Relaxed point defects in Sr3SbAs2 (P-62m)

Each is one defect in a periodic cell, named by the atoms that it adds and removes. Nearby atoms may have rearranged, and its site needn't be the most stable one. Unless it was free, the lattice is the bulk crystal's, which may come from another functional.

Sb in place of one As atom (As15Sb9Sr24, charge -3, atomic moments summing to 0.4 μB), relaxed in r2SCAN+rVV10:
48
Lattice="-4.2321 7.3303 -6.3385 4.2321 -7.3303 -6.3385 -12.6964 -7.3303 0" pbc="T T T"
As -8.433 -4.9 -11.282
As -4.237 -2.434 -11.284
Sb 0.009 -0.024 -10.893
Sr -7.317 -7.308 -9.517
Sr -11.062 -4.728 -9.467
Sr -2.689 -4.622 -9.519
Sr -6.883 -2.684 -9.511
Sr 1.514 -2.72 -9.522
Sr -3.141 -0.007 -9.514
Sb -4.228 -7.315 -8.137
Sb -8.438 0.012 -8.125
Sb -0.013 -0.029 -8.135
As -8.466 -9.781 -7.672
As -8.429 -4.88 -7.731
As -0.033 -4.891 -7.749
As -4.233 -2.439 -7.735
As -4.263 2.431 -7.717
As -12.698 -2.452 -7.617
Sr -5.504 -9.78 -6.362
Sr -9.921 -7.22 -6.36
Sr 2.718 -4.999 -6.363
Sr -14.123 0.051 -6.351
Sr -1.399 -7.333 -6.342
Sr -5.626 -4.867 -6.333
Sr -1.434 -2.469 -6.338
Sr -9.807 -2.444 -6.349
Sr -5.628 -0.011 -6.327
Sr -1.47 2.39 -6.349
Sr -9.853 2.469 -6.333
Sr -5.675 4.867 -6.326
As -12.697 -2.452 -5.078
Sb -8.467 -9.784 -4.984
As -8.452 -4.865 -4.941
As -0.034 -4.897 -4.947
As -4.233 -2.442 -4.946
As -4.25 2.442 -4.946
Sb -8.467 0.002 -4.559
Sb -0.026 0.009 -4.556
Sb -4.215 -7.318 -4.55
Sr -11.12 -4.65 -3.177
Sr -2.687 -4.626 -3.175
Sr -6.885 -2.675 -3.182
Sr -3.144 -0.009 -3.185
Sr -7.282 -7.223 -3.125
Sr 1.419 -2.727 -3.128
Sb -0.017 -0.002 -1.796
As -8.443 -4.879 -1.394
As -4.235 -2.436 -1.399

As in place of one Sr atom (As17Sb8Sr23, charge +1), loosely relaxed in r2SCAN+rVV10:
48
Lattice="-4.2321 7.3303 -6.3385 4.2321 -7.3303 -6.3385 -12.6964 -7.3303 0" pbc="T T T"
As -4.202 -2.367 -11.42
As -8.361 -5.058 -11.291
Sb 0.048 -0.1 -10.835
Sr -2.401 -4.256 -9.519
Sr -3.089 0.008 -9.495
Sr -11.044 -10.013 -9.42
Sr -6.817 -2.686 -9.438
Sr -11.111 -4.693 -9.336
Sb -6.196 -8.078 -8.77
Sb -8.337 0.042 -8.163
Sb -12.64 -7.403 -8.089
As -12.663 -2.382 -7.656
As 0.035 -4.848 -7.571
As -4.204 -2.495 -7.584
As -4.214 2.455 -7.646
As -8.507 -4.651 -7.487
As -8.49 -9.894 -7.43
Sr -5.627 -5.149 -6.59
Sr -1.463 -7.308 -6.481
Sr -9.742 -7.278 -6.382
Sr -14.086 -4.917 -6.427
Sr -14.266 0.015 -6.424
Sr -5.567 4.984 -6.415
Sr -5.719 -9.863 -6.196
Sr 2.852 -5.011 -6.215
Sr -1.343 -2.344 -6.248
Sr -5.669 -0.005 -6.244
Sr -9.656 -2.156 -6.102
Sr -9.632 2.273 -6.133
As -12.637 -2.358 -5.163
As -4.225 -2.535 -5.074
As -4.163 2.488 -5.111
As -0.016 -4.892 -5.041
As -8.384 -4.808 -4.976
As -8.496 -9.82 -4.874
Sb -4.181 -7.424 -4.676
As -11.54 -0.107 -4.695
Sb -12.609 -7.121 -4.584
Sb -7.925 0.205 -3.714
Sr -11.187 -9.934 -3.201
Sr -2.652 -4.657 -3.203
Sr -3.102 0.051 -3.196
Sr -7.261 -7.309 -3.124
Sr -11.037 -4.481 -3.11
Sr -6.758 -2.85 -3.14
Sb -12.732 -7.212 -1.847
As -4.21 -2.46 -1.267
As -8.326 -4.906 -1.102

As in place of one Sr atom (As17Sb8Sr23, charge +3), relaxed in r2SCAN+rVV10:
48
Lattice="-4.2321 7.3303 -6.3385 4.2321 -7.3303 -6.3385 -12.6964 -7.3303 0" pbc="T T T"
As -8.423 -5.014 -11.43
As -4.206 -2.463 -11.41
Sb -12.669 -7.351 -10.874
Sr -11.152 -9.985 -9.496
Sr -11.098 -4.697 -9.497
Sr -2.51 -4.422 -9.496
Sr -6.753 -2.695 -9.489
Sr -3.087 0.015 -9.508
Sb -7.124 -7.332 -8.296
Sb -12.659 -7.336 -8.132
Sb -8.33 -0.027 -8.105
As -8.401 -9.791 -7.633
As 0.032 -4.85 -7.6
As -8.416 -4.834 -7.602
As -12.565 -2.399 -7.576
As -4.183 -2.422 -7.589
As -4.204 2.457 -7.614
Sr -5.459 -9.65 -6.487
Sr -1.418 -7.341 -6.456
Sr -5.433 -5.012 -6.462
Sr -14.266 -0.013 -6.451
Sr -1.384 2.396 -6.389
Sr -5.586 4.968 -6.378
Sr -9.945 -7.326 -6.292
Sr 2.854 -4.968 -6.293
Sr -1.334 -2.348 -6.29
Sr -5.66 0.009 -6.233
Sr -9.672 2.239 -6.161
Sr -9.687 -2.207 -6.138
As -8.323 -9.75 -5.125
As -8.342 -4.892 -5.107
As 0.022 -4.881 -5.066
As -4.198 -2.474 -5.065
As -12.648 -2.327 -5.077
As -4.198 2.483 -5.076
Sb -4.096 -7.384 -4.61
Sb -12.672 -7.211 -4.556
As -11.557 -0.016 -4.62
Sr -11.153 -9.983 -3.194
Sr -7.204 -7.37 -3.187
Sr -2.587 -4.65 -3.166
Sr -11.032 -4.644 -3.169
Sr -3.094 0.023 -3.181
Sr -6.675 -2.92 -3.149
Sb -8.367 -0.041 -3.135
Sb -12.728 -7.26 -1.831
As -4.214 -2.52 -1.253
As -8.342 -4.949 -1.246

As in place of one Sr atom (As17Sb8Sr23, charge -1), loosely relaxed in r2SCAN+rVV10:
48
Lattice="-4.2321 7.3303 -6.3385 4.2321 -7.3303 -6.3385 -12.6964 -7.3303 0" pbc="T T T"
As -8.559 -4.621 -11.535
As -4.211 -2.548 -11.39
Sb 0.062 -0.126 -10.902
Sr -10.991 -4.771 -9.611
Sr -11.048 -10.066 -9.511
Sr -6.924 -2.691 -9.536
Sr -3.033 0.015 -9.495
As -8.341 -8.348 -9.418
Sr -2.396 -4.272 -9.443
Sb -3.812 -7.023 -8.583
Sb -12.63 -7.429 -8.144
As -12.654 -2.413 -8.148
Sb -8.397 0.008 -8.016
As -8.321 -4.932 -7.672
As -8.488 -9.926 -7.581
As -4.155 -2.309 -7.566
As -4.197 2.475 -7.644
As 0.057 -4.885 -7.519
Sr -9.968 -2.534 -6.585
Sr -5.667 -9.484 -6.521
Sr -5.507 -4.911 -6.474
Sr -13.99 -4.843 -6.503
Sr -9.751 -7.357 -6.39
Sr -1.409 -7.375 -6.352
Sr -5.581 4.981 -6.427
Sr -13.967 0.016 -6.347
Sr -5.652 0.064 -6.273
Sr -9.775 -12.22 -6.186
Sr -1.298 -2.318 -6.22
Sr -9.927 2.169 -6.074
As -8.336 -4.812 -5.144
As -12.717 -2.486 -5.101
As -4.174 2.485 -5.106
As 0.03 -4.881 -4.993
As -4.206 -2.365 -5.024
As -8.392 -9.723 -4.653
Sb -4.142 -7.251 -4.555
Sb -12.63 -7.117 -4.562
Sb -10.066 -0.825 -3.88
Sr -11.172 -9.857 -3.196
Sr -7.27 -7.17 -3.208
Sr -11.047 -4.426 -3.229
Sr -6.933 -2.728 -3.155
Sr -3.039 0.09 -3.151
Sr -2.68 -4.626 -3.129
Sb -12.639 -7.156 -1.794
As -8.421 -4.756 -1.339
As -4.249 -2.555 -1.24

As in place of one Sr atom (As17Sb8Sr23, charge -3), relaxed in r2SCAN+rVV10:
48
Lattice="-4.2321 7.3303 -6.3385 4.2321 -7.3303 -6.3385 -12.6964 -7.3303 0" pbc="T T T"
As -8.525 -4.813 -11.48
Sb -10.561 -6.744 -11.42
As -4.278 -2.438 -10.98
Sr -7.489 -7.361 -9.655
Sr -11.127 -9.874 -9.588
Sr -6.975 -2.709 -9.459
Sr -2.735 -4.651 -9.421
Sr -3.263 -0.011 -9.385
Sr -11.295 -4.412 -9.289
Sb -0.16 0.035 -8.233
As -8.475 -9.844 -8.058
Sb -4.315 -7.284 -8.099
Sb -8.552 -0.059 -8.106
As -4.31 -2.466 -7.827
As -8.583 -4.902 -7.589
As 0.124 -4.94 -7.604
As -4.379 2.425 -7.553
As -12.929 -2.373 -7.461
Sr -9.895 -7.537 -6.392
Sr -1.545 -2.476 -6.391
Sr -9.707 2.603 -6.352
Sr -9.618 -12.059 -6.287
Sr -5.94 -9.664 -6.324
Sr -1.388 -7.548 -6.34
Sr -5.626 -4.835 -6.309
Sr -5.723 -0.153 -6.3
Sr -5.973 4.815 -6.316
Sr -9.961 -2.392 -6.199
Sr -1.462 2.384 -6.245
As 0.092 -4.978 -5.083
As -8.507 -4.941 -5.054
As -4.349 2.477 -5.024
As -12.657 -2.676 -4.763
As -4.261 -2.466 -4.82
As -8.583 -9.682 -4.61
Sb -0.077 -0.125 -4.602
Sb -4.271 -7.384 -4.54
Sb -8.529 0.073 -4.525
Sr -2.731 -4.688 -3.224
Sr -6.937 -2.613 -3.171
Sr -3.178 -0.033 -3.217
Sr -11.076 -4.838 -3.11
Sr 1.455 -2.779 -3.145
Sr -7.439 -7.251 -3.042
As -4.233 -2.449 -1.676
Sb -0.049 -0.153 -1.608
As -10.047 -7.569 -1.192
As -8.334 -4.544 -1.229

As in place of one Sr atom (As17Sb8Sr23, charge -5), relaxed in r2SCAN+rVV10:
48
Lattice="-4.2321 7.3303 -6.3385 4.2321 -7.3303 -6.3385 -12.6964 -7.3303 0" pbc="T T T"
As -8.518 -4.685 -11.498
As -4.195 -2.404 -11.372
Sb -12.633 -7.341 -10.896
Sr -11.058 -10.018 -9.509
As -7.837 -8.723 -9.504
Sr -11.068 -4.642 -9.513
Sr -2.545 -4.635 -9.513
Sr -7.036 -2.603 -9.514
Sr -3.031 0.002 -9.511
Sb -12.632 -7.339 -8.129
Sb -3.984 -7.27 -8.129
Sb -8.58 0.075 -8.114
As -12.685 -2.392 -8.047
As -4.238 2.438 -7.983
As 0.068 -4.894 -7.913
As -4.195 -2.404 -7.655
As -8.618 -10.007 -7.558
As -8.517 -4.685 -7.531
Sr -5.797 -9.58 -6.493
Sr -9.736 -7.358 -6.458
Sr -5.648 -4.911 -6.466
Sr -1.227 -2.558 -6.353
Sr -5.547 0.178 -6.373
Sr -1.554 2.385 -6.438
Sr -1.316 -7.153 -6.318
Sr 2.674 -4.952 -6.253
Sr -5.46 4.772 -6.342
Sr -10.028 -2.249 -6.199
Sr -13.971 -0.027 -6.234
Sr -9.881 2.419 -6.225
As -12.848 -2.669 -5.123
As -4.171 -2.436 -5.123
As -8.489 -4.748 -5.013
As -4.162 2.439 -4.776
As -0.007 -4.892 -4.706
As -8.454 -9.724 -4.64
Sb -12.675 -7.307 -4.571
Sb -4.348 -7.256 -4.579
Sb -8.216 0.062 -4.562
Sr -7.369 -7.186 -3.176
Sr -11.217 -4.579 -3.175
Sr -2.714 -4.614 -3.174
Sr -6.856 -2.61 -3.176
Sr 1.503 -2.619 -3.173
Sr -3.064 0.023 -3.173
Sb -12.675 -7.307 -1.779
As -8.49 -4.748 -1.339
As -4.172 -2.436 -1.227

As in place of one Sr atom (As17Sb8Sr23, charge +2, atomic moments summing to 0.4 μB), relaxed in r2SCAN+rVV10:
48
Lattice="-4.2321 7.3303 -6.3385 4.2321 -7.3303 -6.3385 -12.6964 -7.3303 0" pbc="T T T"
As -8.41 -5.021 -11.395
As -4.208 -2.463 -11.414
Sb -12.664 -7.356 -10.878
Sr -11.121 -9.98 -9.494
Sr -11.1 -4.677 -9.49
Sr -2.502 -4.41 -9.494
Sr -6.78 -2.722 -9.493
Sr -3.082 0.008 -9.511
Sb -4.051 -7.351 -9.417
Sb -7.094 -7.323 -8.324
Sb -12.659 -7.348 -8.132
Sb -8.334 -0.027 -8.098
As -8.402 -9.772 -7.651
As -8.414 -4.852 -7.629
As 0.039 -4.854 -7.601
As -12.587 -2.407 -7.64
As -4.191 -2.428 -7.589
As -4.201 2.446 -7.616
Sr -5.503 -9.676 -6.475
Sr -1.443 -7.346 -6.479
Sr -5.475 -5.014 -6.452
Sr -14.235 -0.002 -6.455
Sr -14.063 -4.913 -6.403
Sr -5.576 4.963 -6.381
Sr -9.825 -12.283 -6.299
Sr -9.916 -7.318 -6.293
Sr -1.33 -2.352 -6.292
Sr -9.723 -2.243 -6.161
Sr -5.665 0.002 -6.22
Sr -9.71 2.243 -6.172
As -8.354 -9.765 -5.06
As 0.025 -4.89 -5.067
As -4.197 -2.481 -5.06
As -12.637 -2.302 -5.062
As -4.185 2.477 -5.076
As -8.374 -4.882 -5.049
Sb -4.108 -7.388 -4.611
Sb -12.668 -7.206 -4.56
As -11.542 -0.004 -4.605
Sr -11.114 -9.978 -3.189
Sr -7.23 -7.359 -3.186
Sr -2.587 -4.663 -3.17
Sr -11.032 -4.609 -3.17
Sr -3.086 0.022 -3.176
Sr -6.702 -2.936 -3.149
Sb -12.719 -7.263 -1.829
As -8.369 -4.934 -1.296
As -4.207 -2.522 -1.261

One Sb vacancy (As36Sb17Sr54, charge +1), relaxed in r2SCAN+rVV10:
107
Lattice="12.6964 7.3303 0 0 14.6606 0 0 0 19.0154" pbc="T T T"
Sr 11.329 9.7 0.102
Sr 2.759 14.652 0.095
Sr 11.327 19.6 0.095
As 0.012 4.872 1.284
As 0.013 9.768 1.283
As 8.47 9.755 1.284
As 4.229 12.203 1.284
As 4.228 17.1 1.283
As 8.469 19.548 1.283
Sb 4.237 7.324 1.747
Sb 8.469 14.653 1.752
Sr 1.647 2.835 3.165
Sr 5.774 4.657 3.162
Sr 1.159 7.32 3.163
Sr 9.417 7.321 3.165
Sr 5.777 9.988 3.163
Sr 1.647 11.806 3.162
Sr 10.008 11.984 3.161
Sr 5.39 14.651 3.161
Sr 10.008 17.317 3.161
Sb 0.007 14.652 3.45
Sb 4.237 7.326 4.564
Sb 8.469 14.655 4.568
As 0.012 4.877 5.029
As 0.012 9.767 5.028
As 8.468 9.758 5.029
As 4.232 12.204 5.027
As 4.232 17.101 5.029
As 8.466 19.546 5.029
Sr 11.359 9.651 6.173
Sr 2.691 14.655 6.176
Sr 11.36 19.66 6.175
Sr 7.074 12.238 6.336
Sr 11.26 14.655 6.337
Sr 7.074 17.072 6.337
Sr 2.849 4.922 6.363
Sr 7.013 7.325 6.363
Sr 2.849 9.73 6.362
As 8.514 9.762 7.603
As 4.21 12.246 7.602
As 12.68 12.167 7.603
As 4.209 17.059 7.603
As 12.682 17.137 7.603
As 8.513 19.544 7.603
Sb 0.005 14.654 8.014
Sb 4.235 7.325 8.104
Sb 8.469 14.654 8.083
Sr 1.545 2.658 9.479
Sr 5.784 4.639 9.5
Sr 1.14 7.319 9.501
Sr 9.62 7.319 9.479
Sr 5.785 10.001 9.501
Sr 1.545 11.981 9.477
Sr 10.014 11.972 9.481
Sr 5.373 14.65 9.48
Sr 10.016 17.331 9.479
Sb 4.238 7.322 10.906
Sb 0.007 14.65 10.875
Sb 8.468 14.656 10.894
As 0.005 4.873 11.368
As 0.006 9.766 11.367
As 8.473 9.762 11.368
As 4.236 12.208 11.367
As 4.235 17.093 11.368
As 8.472 19.54 11.368
Sr 2.842 4.907 12.659
Sr 7.029 7.324 12.659
Sr 2.843 9.74 12.658
Sr 11.309 9.736 12.669
Sr 7.082 12.247 12.659
Sr 2.795 14.653 12.669
Sr 11.25 14.653 12.659
Sr 7.079 17.063 12.66
Sr 11.308 19.569 12.669
As 0.006 4.874 13.961
As 0.007 9.766 13.96
As 8.472 9.761 13.961
As 4.234 12.207 13.96
As 4.233 17.095 13.96
As 8.47 19.542 13.96
Sb 4.237 7.323 14.418
Sb 8.469 14.654 14.425
Sb 0.007 14.649 14.505
Sr 5.782 4.641 15.82
Sr 1.143 7.317 15.822
Sr 5.785 9.998 15.821
Sr 10.011 11.977 15.835
Sr 5.382 14.648 15.835
Sr 10.013 17.323 15.835
Sr 1.549 2.663 15.853
Sr 9.613 7.318 15.852
Sr 1.55 11.972 15.852
Sb 4.237 7.321 17.224
Sb 8.469 14.653 17.236
Sb 0.008 14.649 17.371
As 8.505 9.764 17.72
As 4.223 12.233 17.719
As 12.684 12.176 17.72
As 4.221 17.066 17.719
As 12.686 17.119 17.718
As 8.501 19.538 17.718
Sr 2.849 4.919 18.972
Sr 7.014 7.324 18.972
Sr 2.85 9.728 18.973
Sr 7.078 12.242 18.995
Sr 11.255 14.653 18.994
Sr 7.077 17.066 18.994
